Relaxed structures: InAs0.3125P0.6875/ZnTe on InAs(110)

Each layer is strained to the substrate's lattice, and an alloy is one quasirandom cell.

A superlattice of the two layers (As10In32P22Te32Zn32), relaxed in r2SCAN:
128
Lattice="8.6069 0 0 0 12.172 0 0 0 33.7901" pbc="T T T"
As 2.148 4.497 0.984
As 6.46 4.499 0.962
P 2.153 10.59 0.997
P 6.452 10.592 1.016
In 4.304 5.982 1.113
In 0.003 11.989 1.103
In 0 6.005 1.183
In 4.298 12.01 1.162
As 0.009 1.458 3.147
In 6.408 2.93 3.069
In 2.198 2.973 3.126
In 2.11 9.116 3.095
In 6.498 9.102 3.11
P 4.293 1.445 3.156
P 0.008 7.61 3.168
As 4.296 7.615 3.157
P 2.151 4.514 5.195
As 6.457 4.519 5.178
In 0.044 6.042 5.219
P 2.153 10.606 5.196
P 6.455 10.607 5.199
In 4.303 12.073 5.216
In 4.26 6.014 5.256
In 0 12.048 5.251
In 2.147 2.919 7.216
In 6.461 2.885 7.242
In 6.451 9.055 7.246
P 0.008 1.444 7.27
P 4.296 1.444 7.268
P 0.007 7.601 7.267
P 4.297 7.601 7.268
In 2.157 9.064 7.251
As 2.15 4.522 9.313
As 6.459 4.52 9.31
In 0.001 6.086 9.344
In 4.304 6.059 9.308
P 2.153 10.611 9.304
P 6.455 10.609 9.304
In 0.006 12.059 9.305
In 4.298 12.082 9.338
As 0.007 1.437 11.437
P 4.295 1.429 11.42
In 6.409 2.921 11.399
In 2.196 2.956 11.431
P 0.008 7.603 11.419
As 4.299 7.604 11.438
In 2.112 9.115 11.385
In 6.498 9.107 11.39
P 2.151 4.522 13.47
As 6.458 4.53 13.478
In 0.045 6.043 13.483
P 2.152 10.615 13.472
P 6.455 10.615 13.47
In 4.303 12.079 13.507
In 4.26 6.014 13.555
In 0.001 12.055 13.574
In 2.147 2.882 15.436
In 2.156 8.977 15.433
In 6.451 8.959 15.417
In 6.46 2.84 15.482
P 0.011 1.45 15.599
P 4.293 1.45 15.561
P 0.008 7.558 15.554
P 4.296 7.56 15.593
Zn 0.008 0.142 17.527
Zn 4.298 0.144 17.497
Zn 0 6.238 17.484
Zn 4.303 6.235 17.514
Te 2.151 4.659 17.669
Te 6.456 4.658 17.684
Te 2.154 10.739 17.678
Te 6.455 10.742 17.658
Te 4.304 1.575 19.747
Te 8.605 7.659 19.743
Te -0.001 1.577 19.765
Zn 2.152 3.1 19.807
Zn 6.455 3.103 19.819
Te 4.305 7.66 19.761
Zn 2.152 9.181 19.812
Zn 6.455 9.189 19.8
Zn 0 0.061 21.923
Zn 4.303 0.063 21.912
Te 2.151 4.628 21.946
Zn 4.303 6.149 21.923
Zn 8.606 6.152 21.913
Te 2.151 10.712 21.949
Te 6.455 10.712 21.944
Te 6.455 4.629 21.954
Te 0 1.577 24.083
Te 4.303 1.576 24.08
Zn 2.151 3.101 24.098
Zn 6.455 3.099 24.101
Te 0 7.666 24.08
Te 4.303 7.667 24.083
Zn 2.151 9.19 24.103
Zn 6.455 9.19 24.101
Zn 0 0.052 26.236
Zn 4.303 0.054 26.238
Te 6.455 4.622 26.25
Zn 0 6.142 26.238
Zn 4.303 6.14 26.234
Te 2.151 4.62 26.252
Te 2.151 10.706 26.26
Te 6.455 10.705 26.26
Te 0 1.579 28.386
Te 4.303 1.578 28.394
Zn 2.151 3.104 28.41
Zn 6.455 3.103 28.403
Te 0 7.664 28.395
Te 4.303 7.665 28.385
Zn 2.152 9.188 28.419
Zn 6.455 9.188 28.421
Zn 0 0.031 30.51
Zn 4.303 0.032 30.525
Zn 0 6.146 30.547
Zn 4.302 6.142 30.527
Te 2.151 4.617 30.573
Te 6.455 4.621 30.558
Te 2.151 10.689 30.586
Te 6.455 10.69 30.589
Te 8.605 1.578 32.645
Te 4.305 1.576 32.676
Te 4.306 7.721 32.651
Te 8.604 7.717 32.688
Zn 2.148 3.134 32.772
Zn 6.458 3.142 32.752
Zn 2.154 9.278 32.853
Zn 6.452 9.29 32.863
